Relaxed structures: Pnma YCuS2(001) on P-1 Mg2V2O7(001)

2 cells of YCuS2(001) on 4 of Mg2V2O7(001), with [010] along [1-10]; the film is strained by +4.1% and −4.7% in the plane and +0.2% along its normal. The learned potential PET-MAD placed the film on the substrate, for up to three pairs of terminations. DFT then relaxed up to 6 Å on each side of the interface, with the rest of the substrate held and the rest of the film rigid, and the same atoms of each slab alone.

The interface (24 Cu, 32 Mg, 112 O, 48 S, 32 V and 24 Y atoms), relaxed in r2SCAN+rVV10:
272
Lattice="-5.7073 5.3092 0 -8.2773 -10.6184 0 0 0 56" pbc="T T F"
O -10.565 -7.509 7.545
O -11.35 -2.2 7.545
O -6.427 -2.2 7.545
O -7.211 3.109 7.545
O -13.013 -4.461 7.812
O -8.09 -4.461 7.812
O -8.874 0.848 7.812
O -3.951 0.848 7.812
Mg -9.17 -6.134 8.123
Mg -9.954 -0.825 8.123
Mg -5.032 -0.825 8.123
Mg -5.816 4.484 8.123
V -6.727 -8.35 8.502
V -7.511 -3.041 8.502
V -2.588 -3.041 8.502
V -3.372 2.268 8.502
O -7.996 -7.355 9.084
O -8.781 -2.045 9.084
O -3.858 -2.045 9.084
O -4.642 3.264 9.084
O -10.322 -5.468 9.493
O -5.399 -5.468 9.493
O -6.183 -0.159 9.493
O -1.26 -0.159 9.493
O -11.746 -3.276 10.167
O -6.823 -3.276 10.167
O -7.607 2.033 10.167
O -2.684 2.033 10.167
V -10.782 -4.64 10.818
V -5.859 -4.64 10.818
V -6.643 0.669 10.818
V -1.72 0.669 10.818
Mg -7.539 -7.578 11.309
Mg -8.324 -2.269 11.309
Mg -3.401 -2.269 11.309
Mg -4.185 3.04 11.309
O -8.608 -9.334 11.596
O -9.392 -4.024 11.596
O -4.469 -4.024 11.596
O -5.254 1.285 11.596
O -11.725 -5.717 11.751
O -6.802 -5.717 11.751
O -7.586 -0.408 11.751
O -2.663 -0.408 11.751
O -9.016 -6.769 12.582
O -9.801 -1.459 12.582
O -4.878 -1.459 12.582
O -5.662 3.85 12.582
O -12.073 -3.164 12.834
O -7.15 -3.164 12.834
O -7.935 2.145 12.834
O -3.012 2.145 12.834
Mg -13.141 -4.925 13.044
Mg -8.218 -4.925 13.044
Mg -9.002 0.385 13.044
Mg -4.079 0.385 13.044
V -9.934 -7.763 13.607
V -10.719 -2.454 13.607
V -5.796 -2.454 13.607
V -6.58 2.856 13.607
O -8.883 -9.061 14.301
O -9.667 -3.752 14.301
O -4.744 -3.752 14.301
O -5.529 1.557 14.301
O -10.433 -6.858 14.881
O -5.51 -6.858 14.881
O -6.295 -1.549 14.881
O -1.372 -1.549 14.881
O -12.816 -5.364 15.053
O -7.893 -5.364 15.053
O -8.677 -0.055 15.053
O -3.754 -0.055 15.053
V -8.19 -9.6 15.855
V -8.974 -4.29 15.855
V -4.051 -4.29 15.855
V -4.835 1.019 15.855
Mg -11.638 -6.375 16.365
Mg -6.715 -6.375 16.365
Mg -7.499 -1.066 16.365
Mg -2.576 -1.066 16.365
O -7.403 -8.273 16.533
O -8.188 -2.964 16.533
O -3.265 -2.964 16.533
O -4.049 2.345 16.533
O -10.406 -4.734 16.784
O -5.483 -4.734 16.784
O -6.267 0.575 16.784
O -1.344 0.575 16.784
O -12.963 -5.372 17.625
O -8.04 -5.372 17.625
O -8.824 -0.063 17.625
O -3.901 -0.063 17.625
O -10.258 -7.142 17.877
O -11.042 -1.833 17.877
O -6.119 -1.833 17.877
O -6.904 3.476 17.877
Mg -11.731 -3.731 18.044
Mg -6.808 -3.731 18.044
Mg -7.592 1.578 18.044
Mg -2.669 1.578 18.044
V -9.472 -5.816 18.554
V -4.549 -5.816 18.554
V -5.333 -0.507 18.554
V -0.41 -0.507 18.554
O -10.553 -4.742 19.357
O -5.63 -4.742 19.357
O -6.414 0.567 19.357
O -1.491 0.567 19.357
O -7.228 -8.557 19.528
O -8.012 -3.248 19.528
O -3.089 -3.248 19.528
O -3.874 2.061 19.528
O -8.778 -6.354 20.108
O -9.563 -1.045 20.108
O -4.64 -1.045 20.108
O -5.424 4.264 20.108
V -7.727 -7.653 20.803
V -8.511 -2.344 20.803
V -3.588 -2.344 20.803
V -4.373 2.966 20.803
Mg -10.228 -5.182 21.365
Mg -5.305 -5.182 21.365
Mg -6.089 0.127 21.365
Mg -1.166 0.127 21.365
O -6.365 -6.949 21.549
O -11.298 -6.946 21.575
O -7.154 -1.651 21.565
O -2.242 -1.64 21.582
O -8.64 -8.65 21.836
O -9.436 -3.349 21.823
O -4.523 -3.344 21.818
O -5.297 1.974 21.829
O -7.518 0.936 22.624
O -2.582 0.927 22.61
O -11.647 -4.393 22.683
O -6.724 -4.404 22.736
O -9.048 -6.083 22.845
O -9.838 -0.781 22.813
O -4.918 -0.763 22.795
O -5.707 4.539 22.818
Mg -10.908 -2.532 23.041
Mg -10.123 -7.84 23.087
Mg -5.964 -2.537 23.096
Mg -6.776 2.785 23.102
V -12.603 -5.463 23.611
V -8.446 -0.139 23.574
V -3.533 -0.125 23.561
V -7.668 -5.485 23.664
O -6.658 -6.882 24.219
O -7.441 -1.469 24.208
O -11.632 -6.834 24.25
O -2.591 -1.48 24.257
O -8.886 0.685 24.91
O -3.989 0.758 24.851
O -13.08 -4.669 24.953
O -8.141 -4.73 25.033
O -5.459 -2.732 25.237
O -9.715 -8.143 25.316
O -6.346 2.559 25.281
O -10.415 -2.829 25.463
V -6.694 -1.693 25.849
V -10.967 -7.134 25.903
V -5.994 -7.12 25.886
V -1.917 -1.784 25.91
Mg -5.151 1.368 26.238
Mg -8.557 -9.348 26.339
Mg -4.379 -3.988 26.264
O -5.456 -5.656 26.485
Mg -9.156 -3.961 26.539
O -10.373 -5.721 26.632
O -6.113 -0.296 26.588
O -1.353 -0.388 26.655
O -7.179 -7.929 26.827
O -7.754 -2.499 26.811
O -2.977 -2.641 26.877
O -3.802 2.696 26.884
Cu -10.424 -5.732 28.682
Cu -7.369 -8.159 28.794
S -8.942 -4.074 29.144
S -9.628 -7.825 29.276
S -12.553 -5.103 29.275
S -5.919 -6.563 29.464
Y -8.037 -5.962 30.766
Y -10.872 -3.31 30.791
Y -8.912 -9.872 30.933
Y -11.772 -7.215 30.896
Cu -5.565 -2.438 32.036
Cu -8.425 0.203 32.047
S -2.872 1.208 32.286
S -5.706 3.845 32.289
S -10.345 -5.638 32.442
S -3.422 -2.992 32.401
S -6.272 -0.328 32.4
S -7.491 -8.289 32.461
S -7.017 -4.09 32.455
S -9.848 -1.465 32.509
Cu -9.732 -7.846 33.232
Cu -12.575 -5.199 33.234
Y -3.999 -0.677 33.946
Y -6.855 1.974 33.95
Y -4.973 -4.753 34.034
Y -7.81 -2.092 34.055
Cu -7.476 -8.263 34.784
Cu -10.328 -5.606 34.774
S -5.511 -2.452 35.535
S -1.962 -1.32 35.512
S -8.365 0.202 35.535
S -4.815 1.335 35.512
S -9.65 -7.762 35.573
S -6.099 -6.629 35.599
S -12.503 -5.107 35.573
S -8.953 -3.974 35.599
Cu -3.342 -2.93 36.355
Cu -6.196 -0.276 36.355
Y -8.151 -6.003 37.143
Y -11.005 -3.348 37.143
Y -0.787 0.538 37.089
Y -3.641 3.193 37.089
Cu -5.595 -2.538 37.874
Cu -8.448 0.117 37.874
S -2.838 1.163 38.632
S -5.692 3.817 38.632
S -7.565 -8.32 38.657
S -10.419 -5.666 38.657
S -6.975 -4.145 38.719
S -3.427 -3.011 38.695
S -9.829 -1.491 38.719
S -6.281 -0.357 38.695
Cu -9.733 -7.85 39.478
Cu -12.586 -5.196 39.478
Y -4.013 -0.692 40.21
Y -6.867 1.963 40.21
Y -4.927 -4.771 40.264
Y -7.781 -2.116 40.264
Cu -7.479 -8.238 40.998
Cu -10.333 -5.584 40.998
S -9.65 -7.762 41.816
S -6.099 -6.629 41.842
S -12.503 -5.107 41.816
S -8.953 -3.974 41.842
S -5.511 -2.452 41.778
S -1.962 -1.32 41.755
S -8.365 0.202 41.778
S -4.815 1.335 41.755
Cu -3.334 -2.95 42.591
Cu -6.188 -0.296 42.591
Y -0.834 0.563 43.305
Y -3.688 3.218 43.305
Y -8.138 -5.986 43.399
Y -10.992 -3.331 43.399
Cu -5.554 -2.51 44.122
Cu -8.407 0.145 44.122
S -7.553 -8.285 44.936
S -10.407 -5.63 44.936
S -3.332 -2.969 44.931
S -6.186 -0.315 44.931
S -2.869 1.217 44.9
S -5.722 3.872 44.9
S -6.997 -4.103 45.001
S -9.851 -1.448 45.001
Cu -9.706 -7.747 45.316
Cu -12.56 -5.092 45.316
Y -4.792 -4.579 46.381
Y -7.646 -1.924 46.381
Y -3.84 -0.622 46.641
Y -6.694 2.032 46.641
S -5.581 -2.545 48.065
S -8.435 0.11 48.065
S -1.911 -1.414 48.188
S -4.765 1.241 48.188
Cu -3.376 -3.033 48.459
Cu -6.229 -0.378 48.459

The strained slab of Pnma YCuS2(001) alone (24 Cu, 48 S and 24 Y atoms), relaxed in r2SCAN+rVV10:
96
Lattice="-5.7073 5.3092 0 -8.2773 -10.6184 0 0 0 33.6" pbc="T T F"
Cu -7.542 -8.37 7.004
Cu -10.396 -5.714 7.004
S -6.07 -6.743 7.275
S -8.924 -4.088 7.275
S -9.723 -7.858 7.397
S -12.577 -5.204 7.397
Y -8.001 -5.954 8.823
Y -10.855 -3.299 8.824
Y -8.941 -9.903 9.089
Y -11.794 -7.248 9.089
Cu -5.575 -2.447 10.163
Cu -8.429 0.208 10.163
S -3.43 -2.994 10.53
S -6.283 -0.339 10.53
S -2.864 1.194 10.469
S -5.718 3.848 10.469
S -7.483 -8.292 10.556
S -10.336 -5.637 10.556
S -7.019 -4.106 10.57
S -9.872 -1.452 10.57
Cu -9.708 -7.832 11.357
Cu -12.561 -5.177 11.357
Y -4.015 -0.696 12.083
Y -6.869 1.958 12.083
Y -4.986 -4.763 12.156
Y -7.839 -2.109 12.156
Cu -7.485 -8.271 12.885
Cu -10.338 -5.615 12.885
S -1.974 -1.334 13.635
S -4.828 1.32 13.635
S -9.662 -7.776 13.697
S -6.112 -6.643 13.723
S -12.516 -5.121 13.697
S -8.965 -3.988 13.723
S -5.523 -2.467 13.659
S -8.377 0.188 13.659
Cu -3.354 -2.944 14.478
Cu -6.208 -0.29 14.478
Y -0.8 0.524 15.212
Y -3.653 3.178 15.212
Y -8.164 -6.017 15.266
Y -11.017 -3.363 15.266
Cu -5.607 -2.552 15.998
Cu -8.461 0.102 15.998
S -7.578 -8.335 16.781
S -10.431 -5.68 16.781
S -6.988 -4.16 16.842
S -3.44 -3.026 16.819
S -9.842 -1.505 16.842
S -6.293 -0.371 16.819
S -2.85 1.148 16.755
S -5.704 3.803 16.755
Cu -9.745 -7.864 17.601
Cu -12.599 -5.21 17.601
Y -4.025 -0.706 18.333
Y -6.879 1.949 18.333
Y -4.939 -4.785 18.387
Y -7.793 -2.13 18.387
Cu -7.492 -8.252 19.121
Cu -10.345 -5.598 19.121
S -9.662 -7.776 19.94
S -12.516 -5.121 19.94
S -5.523 -2.467 19.901
S -1.974 -1.334 19.878
S -8.377 0.188 19.901
S -4.828 1.32 19.878
S -6.112 -6.643 19.966
S -8.965 -3.988 19.966
Cu -3.346 -2.965 20.714
Cu -6.2 -0.31 20.714
Y -0.847 0.549 21.428
Y -3.7 3.204 21.428
Y -8.151 -6 21.522
Y -11.004 -3.346 21.522
Cu -5.566 -2.524 22.245
Cu -8.42 0.13 22.245
S -2.881 1.203 23.023
S -5.735 3.858 23.023
S -7.565 -8.299 23.059
S -10.419 -5.645 23.059
S -7.01 -4.117 23.124
S -3.345 -2.984 23.055
S -9.863 -1.462 23.124
S -6.198 -0.329 23.055
Cu -9.719 -7.761 23.439
Cu -12.572 -5.106 23.439
Y -4.804 -4.593 24.505
Y -7.658 -1.939 24.505
Y -3.852 -0.637 24.764
Y -6.706 2.018 24.764
S -5.594 -2.559 26.188
S -8.447 0.096 26.188
S -1.924 -1.428 26.311
S -4.777 1.227 26.311
Cu -3.388 -3.047 26.582
Cu -6.242 -0.392 26.582
